Relaxed structures from a DFT study of Y in place of Hf at the 180° domain wall on (010) in polar orthorhombic (Pca21) HfO2

They can include metastable forms and reference structures, such as a clean host or a free molecule. Learned potentials proposed many of the starting structures, and made any amorphous part.

The defect with the wall at one place (Hf55O112Y, charge -1), relaxed in r2SCAN+rVV10:
168
Lattice="5.0433 5.2312 0 -5.0433 5.2312 0 0.0001 0.0002 35.0619" pbc="T T T"
O -1.219 1.367 0.229
O -3.74 6.476 0.229
O 1.303 6.476 0.229
O -1.219 6.599 0.229
Hf 0.083 2.794 1.15
Hf -2.439 5.05 1.151
Hf 2.604 5.05 1.151
Hf 0.082 8.025 1.15
O -3.088 3.28 2.107
O 1.955 3.28 2.108
O -0.566 4.564 2.107
O -0.566 9.795 2.108
O -0.557 1.945 2.876
O -3.079 5.899 2.876
O 1.965 5.899 2.876
O -0.557 7.176 2.876
Hf 0.102 0.173 3.838
Hf 0.102 5.404 3.838
Hf -2.419 7.671 3.838
Hf 2.624 7.671 3.838
O -1.158 3.845 4.783
O -3.679 3.999 4.782
O 1.364 3.999 4.783
O -1.158 9.077 4.782
O -1.165 1.228 5.2
O -1.165 6.459 5.2
O -3.686 6.616 5.2
O 1.357 6.616 5.2
Hf 0.098 2.786 6.165
Hf -2.424 5.058 6.165
Hf 2.62 5.058 6.165
Hf 0.098 8.017 6.165
O -3.105 3.297 7.127
O 1.938 3.297 7.128
O -0.585 4.547 7.129
O -0.583 9.779 7.128
O -0.592 1.926 7.855
O -3.116 5.918 7.854
O 1.929 5.919 7.854
O -0.593 7.157 7.854
Hf 0.091 0.168 8.851
Hf 0.091 5.4 8.851
Hf -2.431 7.674 8.851
Hf 2.613 7.676 8.851
O -1.161 3.839 9.791
O -3.682 4.006 9.787
O 1.36 4.006 9.788
O -1.162 9.069 9.785
O -1.177 1.227 10.196
O -1.177 6.455 10.197
O -3.698 6.618 10.2
O 1.345 6.619 10.197
Hf 0.09 2.786 11.182
Hf -2.431 5.057 11.184
Hf 2.615 5.058 11.182
Hf 0.091 8.018 11.182
O -3.111 3.291 12.129
O 1.933 3.293 12.127
O -0.591 4.547 12.137
O -0.58 9.789 12.117
O -0.605 1.925 12.86
O -3.13 5.911 12.867
O 1.91 5.919 12.859
O -0.614 7.149 12.853
Hf 0.067 0.164 13.872
Hf 0.075 5.407 13.87
Hf -2.458 7.67 13.865
Hf 2.597 7.675 13.869
O -1.192 9.076 14.728
O -1.184 3.852 14.799
O -3.704 3.99 14.798
O 1.338 3.994 14.788
O -1.192 6.482 15.215
O 3.842 6.47 15.196
O -3.718 6.603 15.227
O 1.331 6.616 15.209
Hf 0.075 2.794 16.2
Hf 2.589 5.05 16.189
Hf -2.429 5.059 16.198
Hf 0.069 8.035 16.187
O -0.652 9.766 17.021
O -0.555 4.601 17.116
O -3.153 3.338 17.186
O 1.911 3.298 17.166
O -0.658 2.015 17.865
O -2.958 5.949 17.895
O 1.946 5.916 17.91
O -0.531 7.216 17.941
Y 0.099 0.138 18.862
Hf 0.087 5.408 18.879
Hf -2.421 7.676 18.901
Hf 2.606 7.673 18.905
O -1.153 3.878 19.828
O 1.348 3.997 19.845
O -3.64 3.922 19.922
O -1.204 9.025 19.934
O -1.149 6.452 20.273
O -3.64 6.639 20.318
O 1.341 6.571 20.278
O -1.211 1.317 20.351
Hf 0.097 2.788 21.205
Hf -2.417 5.053 21.213
Hf 2.626 5.056 21.214
Hf 0.113 8.005 21.223
O -3.072 3.286 22.232
O 1.955 3.304 22.218
O -0.558 4.56 22.193
O -0.54 9.8 22.198
O -0.527 1.964 22.996
O -3.062 5.889 22.981
O 1.974 5.894 22.978
O -0.553 7.181 22.979
Hf 0.105 0.18 23.901
Hf 0.1 5.407 23.9
Hf -2.428 7.666 23.9
Hf 2.63 7.663 23.911
O -3.715 3.865 24.864
O 1.326 3.868 24.862
O -1.193 3.979 24.858
O -1.195 9.207 24.852
O -1.161 1.236 25.32
O -1.162 6.471 25.313
O -3.683 6.604 25.316
O 1.357 6.599 25.312
Hf 0.053 2.793 26.21
Hf 2.575 5.048 26.209
Hf -2.469 5.052 26.209
Hf 0.052 8.024 26.207
O -1.821 3.282 27.191
O -4.344 4.561 27.193
O 0.701 4.56 27.194
O -1.821 8.513 27.191
O 0.677 1.95 27.964
O -1.845 5.893 27.964
O 3.197 5.892 27.965
O 0.677 7.181 27.962
Hf 0.021 0.175 28.897
Hf 0.022 5.406 28.897
Hf -2.5 7.669 28.897
Hf 2.543 7.669 28.896
O 1.29 3.852 29.862
O -1.232 3.992 29.861
O 3.811 3.992 29.861
O 1.29 9.083 29.862
O -1.242 1.379 30.291
O -3.763 6.465 30.29
O 1.279 6.466 30.29
O -1.242 6.61 30.291
Hf 0.021 2.789 31.22
Hf -2.5 5.055 31.219
Hf 2.543 5.055 31.219
Hf 0.021 8.021 31.22
O -1.844 3.284 32.189
O -4.366 4.561 32.188
O 0.677 4.561 32.188
O -1.844 8.515 32.189
O 0.68 1.951 32.96
O -1.842 5.893 32.96
O 3.202 5.893 32.96
O 0.68 7.183 32.961
Hf 0.035 0.179 33.908
Hf 0.035 5.41 33.908
Hf -2.487 7.665 33.907
Hf 2.556 7.665 33.907
O -1.187 3.862 34.836
O -3.709 3.982 34.836
O 1.335 3.982 34.836
O -1.187 9.093 34.836
